Relaxed surfaces of CoMn3Ta2 (R-3m)

Miller indices refer to the conventional cell with roughly a = 4.9 Å, c = 11.9 Å. A slab's termination, or an adsorbate's site, needn't be the most stable one. Unless it was free, the lattice is the bulk crystal's, which may come from another functional.

A (10-11) slab (3 Co, 9 Mn and 6 Ta atoms, net moment 26.1 μB), relaxed in r2SCAN with the first 6 atoms held:
18
Lattice="4.9475 0 0 -2.4737 4.1408 0 0 0 25.4608" pbc="T T F"
Ta 2.474 2.616 11.472
Mn 0 3.995 11.978
Ta 0 1.232 12.485
Co 2.474 1.185 13.989
Mn -1.237 3.256 13.989
Mn 1.237 3.256 13.989
Mn 0 1.299 7.699
Ta 0 4.041 7.739
Ta 2.474 2.659 8.56
Mn 1.227 0.592 9.954
Mn 3.72 0.592 9.954
Co 0 2.65 9.955
Ta 0 1.155 15.476
Mn 2.474 2.476 15.982
Ta 0 3.941 16.531
Co 2.474 3.956 17.733
Mn 1.22 1.855 18.09
Mn 3.727 1.855 18.09

A (0001) slab (3 Co, 9 Mn and 6 Ta atoms, net moment 24.9 μB), relaxed in r2SCAN with the first 6 atoms held:
18
Lattice="4.9475 0 0 -2.4737 4.2846 0 0 0 25.0915" pbc="T T F"
Ta 0 2.856 11.337
Co 0 0 11.811
Ta 2.474 1.428 12.286
Mn 0 1.428 13.755
Mn -1.237 3.571 13.755
Mn 1.237 3.571 13.755
Ta 0 0 7.687
Co 2.474 1.428 7.906
Ta 0 2.856 8.482
Mn 1.238 0.715 9.856
Mn 3.709 0.715 9.856
Mn 2.474 2.855 9.856
Ta 2.474 1.428 15.192
Co 0 2.856 15.688
Ta 0 0 16.219
Mn 2.474 0.033 17.592
Mn 1.266 2.126 17.592
Mn 3.682 2.126 17.592

A (01-12) slab (4 Co, 12 Mn and 8 Ta atoms, net moment 32.8 μB), relaxed in r2SCAN with the first 9 atoms held:
24
Lattice="4.9475 0 0 0 4.8235 0 0 0 27.8536" pbc="T T F"
Mn 0 2.161 11.772
Co 0 4.572 11.772
Ta 2.474 3.344 12.642
Mn 1.237 0.892 13.499
Mn 3.711 0.892 13.499
Ta 0 3.263 14.355
Co 2.474 2.035 15.225
Mn 2.474 4.447 15.225
Ta 0 0.807 16.095
Ta 0 3.333 7.814
Mn 2.474 4.769 8.166
Co 2.474 2.315 8.362
Ta 0 0.966 9.274
Mn 1.248 3.42 10.042
Mn 3.699 3.42 10.042
Ta 2.474 0.967 10.932
Mn 1.231 3.174 16.943
Mn 3.716 3.174 16.943
Ta 2.474 0.74 17.767
Co 0 4.388 18.623
Mn 0 1.987 18.793
Ta 2.474 3.074 19.42
Mn 1.284 0.52 20.441
Mn 3.664 0.52 20.441

A (02-21) slab (12 Co, 36 Mn and 24 Ta atoms, net moment 101.5 μB), relaxed in r2SCAN:
72
Lattice="4.9475 0 0 0 15.8071 0 0 0 27.5422" pbc="T T F"
Co 0 15.739 7.668
Mn 2.474 5.906 8.311
Mn 0 13.516 8.308
Mn 1.222 1.808 8.409
Mn 3.726 1.808 8.409
Mn 1.259 9.574 8.426
Mn 3.688 9.574 8.426
Ta 0 4.342 8.528
Ta 2.474 12.147 8.539
Ta 2.474 15.075 8.807
Ta 0 7.176 9.051
Co 2.474 3.608 9.522
Co 0 11.404 9.545
Ta 0 15.745 10.3
Ta 2.474 7.861 10.449
Mn 2.474 1.4 10.566
Mn 1.248 5.361 10.606
Mn 3.7 5.361 10.606
Mn 0 9.308 10.632
Mn 1.229 13.239 10.584
Mn 3.719 13.239 10.584
Ta 0 2.82 10.91
Ta 2.474 10.716 10.971
Co 2.474 15.028 11.645
Co 0 7.128 11.729
Ta 2.474 3.508 12.444
Ta 0 11.43 12.484
Mn 1.24 0.991 12.702
Mn 3.708 0.991 12.702
Mn 0 4.941 12.709
Mn 1.234 8.922 12.75
Mn 3.713 8.922 12.75
Mn 2.474 12.886 12.722
Ta 2.474 6.402 12.995
Ta 0 14.317 12.965
Co 0 2.774 13.759
Co 2.474 10.71 13.783
Ta 0 7.082 14.547
Ta 2.474 14.975 14.578
Mn 0 0.598 14.82
Mn 1.24 4.563 14.792
Mn 3.708 4.563 14.792
Mn 2.474 8.544 14.834
Mn 1.234 12.493 14.84
Mn 3.713 12.493 14.84
Ta 2.474 2.054 15.058
Ta 0 9.976 15.098
Co 2.474 6.356 15.814
Co 0 14.264 15.898
Ta 0 2.768 16.571
Ta 2.474 10.665 16.632
Mn 2.474 4.177 16.91
Mn 1.226 8.123 16.936
Mn 3.722 8.123 16.936
Mn 1.245 0.246 16.958
Mn 3.703 0.246 16.958
Mn 0 12.084 16.976
Ta 0 5.623 17.094
Ta 2.474 13.546 17.242
Co 2.474 2.08 17.997
Co 0 9.876 18.02
Ta 2.474 6.309 18.491
Ta 0 14.217 18.735
Ta 0 1.338 19.003
Ta 2.474 9.142 19.014
Mn 1.214 3.91 19.116
Mn 3.733 3.91 19.116
Mn 1.252 11.676 19.133
Mn 3.696 11.676 19.133
Mn 0 7.578 19.231
Mn 2.474 15.775 19.234
Co 2.474 13.552 19.874

A (11-23) slab (6 Co, 18 Mn and 12 Ta atoms, net moment 50.3 μB), relaxed in r2SCAN with the first 12 atoms held:
36
Lattice="4.8235 0 0 2.5373 8.185 0 0 0 26.6328" pbc="T T F"
Ta 1.479 1.037 11.624
Mn 3.932 2.519 11.879
Co 2.789 6.612 11.879
Mn 5.2 6.612 11.879
Ta 1.56 4.002 12.134
Mn 3.932 0.276 12.922
Ta 4.017 4.736 13.711
Co 2.789 2.126 13.966
Mn 5.2 2.126 13.966
Mn 6.469 6.219 13.966
Ta 4.098 7.701 14.22
Mn 1.645 3.976 15.009
Mn 1.429 3.512 7.512
Mn 2.579 7.268 7.561
Ta 3.793 1.841 7.682
Co 5.044 7.317 7.808
Ta 3.913 4.805 8.206
Mn 1.37 1.073 8.669
Ta 6.344 5.514 9.617
Mn 2.69 2.912 9.745
Co 5.122 2.937 9.795
Mn 3.916 7.024 9.782
Ta 3.849 0.294 10.074
Mn 3.945 4.757 10.856
Ta 4.01 0.266 15.749
Mn 1.658 1.738 16.065
Mn 2.907 5.812 16.074
Co 5.316 5.8 16.052
Ta 4.099 3.222 16.293
Mn 4.191 7.67 17.055
Ta 1.745 3.947 17.793
Co 0.426 1.298 18.037
Ta 6.656 6.918 18.178
Mn 2.896 1.35 18.257
Mn 4.2 5.422 18.271
Mn 4.4 3.145 19.373

A (01-15) slab (6 Co, 18 Mn and 12 Ta atoms, net moment 49.1 μB), relaxed in r2SCAN with the first 12 atoms held:
36
Lattice="4.9475 0 0 2.4737 8.1302 0 0 0 26.4314" pbc="T T F"
Ta 2.474 2.689 11.547
Co 4.947 1.207 11.812
Mn 3.711 5.272 11.812
Mn 6.184 5.272 11.812
Ta 4.947 7.856 12.078
Mn 4.947 3.391 12.837
Ta 2.474 7.056 13.595
Mn 1.237 1.509 13.861
Mn 3.711 1.509 13.861
Co 4.947 5.574 13.861
Ta 2.474 4.093 14.127
Mn 4.947 7.758 14.885
Mn 3.73 4.801 7.636
Mn 6.165 4.801 7.636
Ta 4.947 1.956 7.741
Co 2.474 0.251 7.816
Ta 2.474 7.182 8.15
Mn 2.474 2.776 8.647
Ta 4.947 6.439 9.559
Mn 1.241 0.886 9.748
Mn 3.706 0.886 9.748
Co 2.474 4.939 9.763
Ta 4.947 3.485 10.03
Mn 2.474 7.147 10.797
Ta 4.947 3.295 15.64
Co 2.474 1.797 15.918
Mn 3.711 5.891 15.909
Mn 6.184 5.891 15.909
Ta 4.947 0.339 16.17
Mn 2.474 3.964 16.87
Ta 4.947 7.696 17.632
Mn 1.207 2.088 18.024
Mn 3.741 2.088 18.024
Ta 4.947 4.809 18.017
Co 2.474 6.062 17.957
Mn 4.947 0.008 19.048

A (10-14) slab (5 Co, 15 Mn and 10 Ta atoms, net moment 40.6 μB), relaxed in r2SCAN with the first 12 atoms held:
30
Lattice="4.9475 0 0 0 6.9096 0 0 0 25.7548" pbc="T T F"
Mn 2.474 3.104 11.074
Co 0 6.559 11.074
Mn 1.237 1.333 12.279
Mn 3.711 1.333 12.279
Ta 0 3.93 12.289
Ta 2.474 5.645 12.27
Co 2.474 3.016 13.485
Mn 0 6.471 13.485
Ta 2.474 0.388 14.699
Ta 0 2.103 14.68
Mn 1.237 4.7 14.69
Mn 3.711 4.7 14.69
Mn 1.235 1.557 7.422
Mn 3.712 1.557 7.422
Ta 0 4.041 7.702
Ta 2.474 5.739 7.692
Mn 0 6.564 8.521
Co 2.474 3.276 8.571
Ta 2.474 0.557 9.901
Ta 0 2.222 9.917
Mn 1.231 4.875 9.92
Mn 3.717 4.875 9.92
Mn 2.474 2.919 15.911
Co 0 6.371 15.959
Ta 0 3.698 16.999
Ta 2.474 5.506 16.974
Mn 1.239 1.147 17.175
Mn 3.709 1.147 17.175
Co 2.474 3.355 18.164
Mn 0 5.934 18.467

A (10-17) slab (14 Co, 42 Mn and 28 Ta atoms, net moment 115.3 μB), relaxed in r2SCAN:
84
Lattice="4.9475 0 0 0 21.4528 0 0 0 25.7678" pbc="T T F"
Mn 2.474 2.576 7.402
Ta 0 7.89 8.03
Ta 2.474 18.69 7.978
Mn 1.233 0.145 8.151
Mn 3.715 0.145 8.151
Mn 1.25 10.934 8.214
Mn 3.697 10.934 8.214
Co 0 5.145 8.304
Co 2.474 15.895 8.287
Ta 0 2.632 8.93
Mn 2.474 8.825 8.918
Mn 0 19.513 8.895
Ta 2.474 13.361 8.977
Ta 2.474 4.45 9.305
Ta 0 15.046 9.289
Co 2.474 1.537 9.696
Co 0 12.336 9.718
Mn 1.249 6.817 9.82
Mn 3.699 6.817 9.82
Mn 1.228 17.502 9.769
Mn 3.719 17.502 9.769
Ta 2.474 20.075 10.35
Ta 0 9.379 10.359
Mn 0 4.856 10.596
Mn 2.474 15.552 10.581
Ta 0 0.291 10.726
Ta 2.474 11.034 10.771
Mn 1.239 2.857 11.324
Mn 3.708 2.857 11.324
Co 0 18.914 11.315
Co 2.474 8.207 11.352
Mn 1.239 13.577 11.355
Mn 3.708 13.577 11.355
Ta 0 16.1 11.932
Mn 2.474 0.843 12.032
Ta 2.474 5.393 11.975
Mn 0 11.579 12.085
Ta 0 7.085 12.331
Ta 2.474 17.798 12.291
Co 0 4.225 12.884
Mn 1.237 9.593 12.898
Mn 3.711 9.593 12.898
Co 2.474 14.951 12.884
Mn 1.237 20.31 12.87
Mn 3.711 20.31 12.87
Ta 0 1.365 13.437
Ta 2.474 12.105 13.476
Mn 2.474 7.607 13.735
Mn 0 18.324 13.683
Ta 2.474 3.057 13.793
Ta 0 13.803 13.836
Co 2.474 0.243 14.415
Mn 1.239 5.593 14.444
Mn 3.708 5.593 14.444
Mn 1.239 16.326 14.413
Mn 3.708 16.326 14.413
Co 0 10.989 14.453
Ta 0 8.159 15.042
Ta 2.474 18.869 14.997
Mn 0 3.594 15.171
Mn 2.474 14.351 15.187
Ta 2.474 9.828 15.418
Ta 0 20.524 15.409
Mn 1.249 1.633 15.948
Mn 3.699 1.633 15.948
Mn 1.228 12.401 15.999
Mn 3.719 12.401 15.999
Co 0 17.566 16.05
Co 2.474 6.913 16.072
Ta 2.474 4 16.463
Ta 0 14.857 16.479
Ta 0 5.819 16.838
Ta 2.474 16.542 16.791
Mn 2.474 21.078 16.849
Mn 0 10.39 16.873
Co 0 3.305 17.463
Co 2.474 14.008 17.481
Mn 1.233 8.305 17.616
Mn 3.715 8.305 17.616
Mn 1.25 18.969 17.553
Mn 3.697 18.969 17.553
Ta 0 0.561 17.738
Ta 2.474 11.213 17.79
Mn 2.474 5.874 18.365

A (12-32) slab (16 Co, 48 Mn and 32 Ta atoms, net moment 133.3 μB), relaxed in r2SCAN:
96
Lattice="8.2816 0 0 -2.9556 12.7517 0 0 0 27.3828" pbc="T T F"
Mn -0.947 11.895 7.18
Mn 3.081 11.499 7.317
Mn 5.441 3.544 8.138
Mn 0.018 9.723 8.08
Ta 5.405 9.978 8.098
Ta 2.611 3.493 8.231
Co 5.315 12.609 8.31
Co 2.798 6.198 8.54
Ta -0.089 2.828 8.843
Mn 4.873 7.281 8.786
Ta 2.691 9.186 8.811
Mn 6.156 0.974 8.9
Mn 0.576 7.275 8.866
Mn 1.997 0.988 8.96
Ta 1.241 11.811 9.486
Ta 6.891 5.425 9.641
Co -1.439 8.367 9.741
Co 4.12 2 9.765
Mn 1.281 5.066 9.764
Mn 3.943 11.489 9.787
Ta -1.512 11.212 10.228
Ta 4.13 4.806 10.291
Mn 6.211 2.895 10.54
Mn 0.623 9.247 10.521
Mn 2.055 2.881 10.634
Mn 4.747 9.243 10.553
Ta 0.03 0.957 11.009
Ta 2.725 7.319 10.973
Mn 2.829 0.658 11.325
Mn 5.517 7.053 11.318
Co -0.002 3.836 11.425
Co 2.673 10.211 11.389
Ta 5.576 0.332 11.767
Ta -0.009 6.72 11.802
Mn 2.064 4.815 12.148
Mn 0.597 11.171 12.13
Mn 4.728 11.164 12.128
Mn 6.217 4.802 12.177
Ta 4.188 2.882 12.536
Ta -1.42 9.279 12.517
Mn 6.931 2.554 12.919
Co 4.15 5.78 12.906
Mn 1.33 8.951 12.92
Co -1.478 12.131 12.898
Ta 1.425 2.243 13.292
Ta 4.1 8.625 13.29
Mn 3.544 0.326 13.687
Mn 7.679 0.329 13.689
Mn 2.081 6.732 13.694
Mn 6.215 6.735 13.695
Ta 0.053 4.818 14.091
Ta 2.704 11.188 14.093
Co 5.61 1.281 14.477
Mn 2.828 4.507 14.464
Co 0 7.681 14.485
Mn 5.474 10.862 14.463
Ta 5.571 4.179 14.847
Ta -0.058 10.534 14.866
Mn 7.696 2.246 15.234
Mn 3.542 2.258 15.206
Mn 2.076 8.649 15.254
Mn 6.207 8.642 15.253
Ta 1.486 0.341 15.581
Ta 4.183 6.729 15.616
Co 1.48 3.225 15.958
Co 4.13 9.602 15.993
Mn 4.242 0.008 16.065
Mn -1.351 6.402 16.058
Ta 1.448 6.104 16.374
Ta 4.079 12.494 16.41
Mn -0.577 4.18 16.749
Mn 3.549 4.166 16.843
Mn 2.056 10.57 16.83
Mn -2.101 10.565 16.862
Ta 5.63 2.255 17.092
Ta 0.034 8.601 17.155
Mn 0.197 1.995 17.619
Co 5.639 5.061 17.617
Mn 2.861 8.323 17.596
Co -0.038 11.445 17.642
Ta 2.868 1.636 17.742
Ta 5.563 8.002 17.897
Mn -0.519 6.073 18.423
Ta 1.567 4.232 18.539
Mn 3.603 6.087 18.483
Mn -2.054 12.538 18.517
Ta 4.113 10.627 18.572
Mn 1.931 12.531 18.597
Co 6.961 0.863 18.842
Co 1.488 7.204 19.073
Mn 4.319 3.517 19.245
Ta 7.149 3.568 19.152
Ta 1.398 9.834 19.284
Mn -1.496 10.089 19.303
Mn 3.723 8.314 20.066
Mn -0.531 7.918 20.203

A (20-25) slab (14 Co, 42 Mn and 28 Ta atoms, net moment 116.5 μB), relaxed in r2SCAN:
84
Lattice="4.9475 0 0 0 21.1112 0 0 0 25.9436" pbc="T T F"
Co 0 20.621 7.741
Ta 0 4.449 8.019
Ta 2.474 15.015 7.961
Mn 2.474 17.975 8.036
Mn 0 7.372 8.12
Mn 1.236 12.55 8.138
Mn 3.711 12.55 8.138
Mn 1.236 1.954 8.188
Mn 3.712 1.954 8.188
Ta 0 9.936 8.997
Co 0 14.433 8.991
Ta 2.474 20.549 8.957
Co 2.474 3.834 9.058
Ta 2.474 8.204 9.338
Ta 0 18.79 9.38
Mn 2.474 10.943 9.659
Mn 0 0.471 9.811
Mn 1.231 5.754 9.836
Mn 3.717 5.754 9.836
Mn 1.251 16.335 9.792
Mn 3.696 16.335 9.792
Ta 2.474 13.738 10.424
Ta 0 3.188 10.484
Co 0 7.64 10.612
Co 2.474 18.242 10.573
Ta 0 12.091 10.801
Ta 2.474 1.55 10.867
Mn 0 14.864 11.343
Mn 2.474 4.304 11.421
Mn 1.24 9.562 11.387
Mn 3.707 9.562 11.387
Mn 1.237 20.144 11.425
Mn 3.71 20.144 11.425
Ta 2.474 7.027 12.012
Ta 0 17.587 12.001
Co 2.474 11.485 12.134
Co 0 0.932 12.212
Ta 0 5.362 12.428
Ta 2.474 15.925 12.368
Mn 1.237 13.398 12.928
Mn 3.71 13.398 12.928
Mn 1.237 2.846 13.015
Mn 3.71 2.846 13.015
Mn 0 8.122 12.972
Mn 2.474 18.678 12.972
Ta 0 10.881 13.515
Ta 2.474 0.319 13.575
Co 0 15.312 13.732
Co 2.474 4.759 13.81
Ta 2.474 9.217 13.931
Ta 0 19.768 13.943
Mn 2.474 11.94 14.523
Mn 1.237 17.211 14.518
Mn 3.71 17.211 14.518
Mn 0 1.38 14.601
Mn 1.24 6.682 14.557
Mn 3.707 6.682 14.557
Ta 0 4.153 15.143
Ta 2.474 14.694 15.076
Co 0 8.604 15.331
Co 2.474 19.113 15.37
Ta 2.474 2.506 15.519
Ta 0 13.056 15.46
Mn 1.231 10.49 16.108
Mn 3.717 10.49 16.108
Mn 0 15.772 16.133
Mn 1.251 21.02 16.151
Mn 3.696 21.02 16.151
Mn 2.474 5.301 16.284
Ta 2.474 8.04 16.605
Ta 0 18.565 16.563
Ta 0 6.308 16.947
Co 2.474 12.41 16.886
Co 0 1.811 16.952
Ta 2.474 16.806 16.986
Mn 1.236 3.694 17.805
Mn 3.711 3.694 17.805
Mn 0 8.872 17.824
Mn 1.236 14.29 17.756
Mn 3.712 14.29 17.756
Ta 0 11.794 17.925
Mn 2.474 19.38 17.908
Ta 2.474 1.228 17.983
Co 0 16.734 18.203
